Relaxed structures: I4/mmm In(101) on Pm-3m Ni3Ge(111)

9 cells of In(101) on 4 of Ni3Ge(111), with [1-1-1] along [10-1]; the film is strained by +0.4% and −0.2% in the plane and −0.1% along its normal. The learned potential PET-MAD placed the film on the substrate, for up to three pairs of terminations. DFT then relaxed up to 6 Å on each side of the interface, with the rest of the substrate held and the rest of the film rigid, and the same atoms of each slab alone.

The interface (Ge24In45Ni72), relaxed in r2SCAN+rVV10:
141
Lattice="9.9649 0 0 -4.9824 8.6298 0 0 0 38.4" pbc="T T F"
Ge 2.49 1.442 7.567
Ge 7.472 1.442 7.567
Ge -0.002 5.757 7.567
Ge 4.981 5.757 7.567
Ni 0.001 1.446 7.678
Ni 4.984 1.446 7.678
Ni -1.238 3.596 7.682
Ni 1.247 3.598 7.677
Ni 3.745 3.596 7.682
Ni 6.23 3.598 7.677
Ni -2.49 5.76 7.678
Ni 2.492 5.76 7.678
Ni -3.729 7.911 7.682
Ni -1.244 7.913 7.677
Ni 1.253 7.911 7.682
Ni 3.738 7.913 7.677
Ni 1.247 0.727 9.668
Ni 3.725 0.724 9.664
Ni 6.229 0.727 9.668
Ni 8.708 0.724 9.664
Ge 0.002 2.878 9.659
Ni 2.49 2.872 9.668
Ge 4.984 2.878 9.659
Ni 7.473 2.872 9.668
Ni -1.244 5.042 9.668
Ni 1.234 5.039 9.664
Ni 3.738 5.042 9.668
Ni 6.216 5.039 9.664
Ge -2.489 7.193 9.659
Ni -0.001 7.187 9.668
Ge 2.493 7.193 9.659
Ni 4.982 7.187 9.668
Ge 0 0.002 11.692
Ni 2.489 0.001 11.686
Ge 4.983 0.002 11.692
Ni 7.472 0.001 11.686
Ni 1.246 2.159 11.687
Ni 3.736 2.156 11.685
Ni 6.228 2.159 11.687
Ni 8.718 2.156 11.685
Ge -2.491 4.317 11.692
Ni -0.002 4.316 11.686
Ge 2.491 4.317 11.692
Ni 4.981 4.316 11.686
Ni -1.245 6.474 11.687
Ni 1.244 6.471 11.685
Ni 3.737 6.474 11.687
Ni 6.227 6.471 11.685
Ni 0.011 1.445 13.715
Ge 2.482 1.437 13.697
Ni 4.955 1.448 13.719
Ge 7.462 1.442 13.659
Ni -1.244 3.616 13.714
Ni 1.239 3.602 13.73
Ni 3.723 3.6 13.735
Ni 6.201 3.618 13.715
Ge -0.015 5.761 13.697
Ni 2.482 5.754 13.736
Ge 4.976 5.76 13.696
Ni 1.228 7.896 13.721
Ni 3.733 7.894 13.716
Ni -2.502 5.768 13.751
Ni -3.738 7.908 13.752
Ni -1.265 7.91 13.755
Ni 6.217 0.729 15.671
Ni 8.697 0.722 15.657
Ge -0.002 2.885 15.747
Ni 7.448 2.881 15.655
Ni 1.251 0.718 15.778
Ni 3.701 0.728 15.777
Ni 2.472 2.862 15.764
Ge 4.949 2.887 15.776
Ni 1.213 5.045 15.757
Ni 3.737 5.042 15.763
Ni -1.256 5.058 15.769
Ni 6.199 5.061 15.778
Ni -0.027 7.179 15.784
Ge 2.469 7.181 15.772
Ni 4.978 7.176 15.776
Ge -2.509 7.195 15.901
Ge 5.011 0.032 17.656
Ni 7.458 0.042 17.694
Ge 9.898 0.022 17.653
Ni 6.236 2.159 17.699
Ni 8.669 2.151 17.653
Ge 2.471 4.32 17.689
Ge 7.452 4.274 17.651
Ni -0.033 4.292 17.844
Ni 1.205 2.146 17.875
Ni 3.704 2.171 17.892
Ni 4.965 4.322 17.887
Ni 1.216 6.458 17.885
Ni 3.699 6.485 17.868
Ni 2.478 0.027 17.971
Ni -1.255 6.447 17.98
Ni 6.17 6.475 18.006
In 2.345 7.837 20.037
In -0.832 2.349 20.076
In 5.488 2.528 20.053
In 2.395 2.416 20.203
In 0.61 5.247 20.173
In 4.337 5.456 20.178
In -0.932 8.19 20.25
In -2.49 5.514 20.252
In -3.998 8.238 20.273
In 5.125 1.913 22.942
In 8.406 1.993 22.942
In 3.339 4.809 22.927
In 1.758 7.748 22.951
In 1.743 1.964 23.084
In 6.696 4.775 23.052
In 0.076 4.921 23.083
In -1.624 7.681 23.094
In 4.983 7.694 23.052
In 0.119 1.088 25.653
In 3.44 1.088 25.653
In 6.762 1.088 25.653
In -1.542 3.964 25.653
In 1.779 3.964 25.653
In 5.101 3.964 25.653
In -3.203 6.841 25.653
In 0.118 6.841 25.653
In 3.44 6.841 25.653
In 1.802 0.135 28.278
In 5.124 0.135 28.278
In 8.445 0.135 28.278
In 0.141 3.011 28.278
In 3.463 3.011 28.278
In 6.784 3.011 28.278
In -1.52 5.888 28.278
In 1.802 5.888 28.278
In 5.124 5.888 28.278
In 1.822 2.067 30.981
In 5.144 2.067 30.981
In 8.465 2.067 30.981
In 0.161 4.944 30.981
In 3.483 4.944 30.981
In 6.805 4.944 30.981
In -1.5 7.82 30.981
In 1.822 7.82 30.981
In 5.144 7.82 30.981

The strained slab of I4/mmm In(101) alone (In45), relaxed in r2SCAN+rVV10:
45
Lattice="9.9649 0 0 -4.9824 8.6298 0 0 0 24" pbc="T T F"
In 1.488 0.224 6.702
In 4.809 0.225 6.704
In 8.133 0.222 6.703
In -0.173 3.101 6.702
In 3.147 3.102 6.702
In 6.472 3.098 6.703
In -1.832 5.977 6.701
In 1.489 5.979 6.702
In 4.813 5.974 6.705
In 1.762 1.988 9.392
In 5.084 1.988 9.394
In 8.406 1.989 9.393
In 0.102 4.865 9.393
In 3.423 4.864 9.393
In 6.746 4.865 9.393
In -1.56 7.741 9.393
In 1.763 7.741 9.394
In 5.084 7.742 9.393
In 0.005 1.104 11.99
In 3.327 1.104 11.99
In 6.649 1.104 11.99
In -1.655 3.98 11.99
In 1.666 3.98 11.99
In 4.988 3.98 11.99
In -3.316 6.857 11.99
In 0.005 6.857 11.99
In 3.327 6.857 11.99
In 1.689 0.15 14.615
In 5.011 0.15 14.615
In 8.332 0.15 14.615
In 0.028 3.027 14.615
In 3.35 3.027 14.615
In 6.671 3.027 14.615
In -1.633 5.904 14.615
In 1.689 5.904 14.615
In 5.011 5.904 14.615
In 1.709 2.083 17.318
In 5.031 2.083 17.318
In 8.352 2.083 17.318
In 0.048 4.96 17.318
In 3.37 4.96 17.318
In 6.691 4.96 17.318
In -1.613 7.836 17.318
In 1.709 7.836 17.318
In 5.031 7.836 17.318
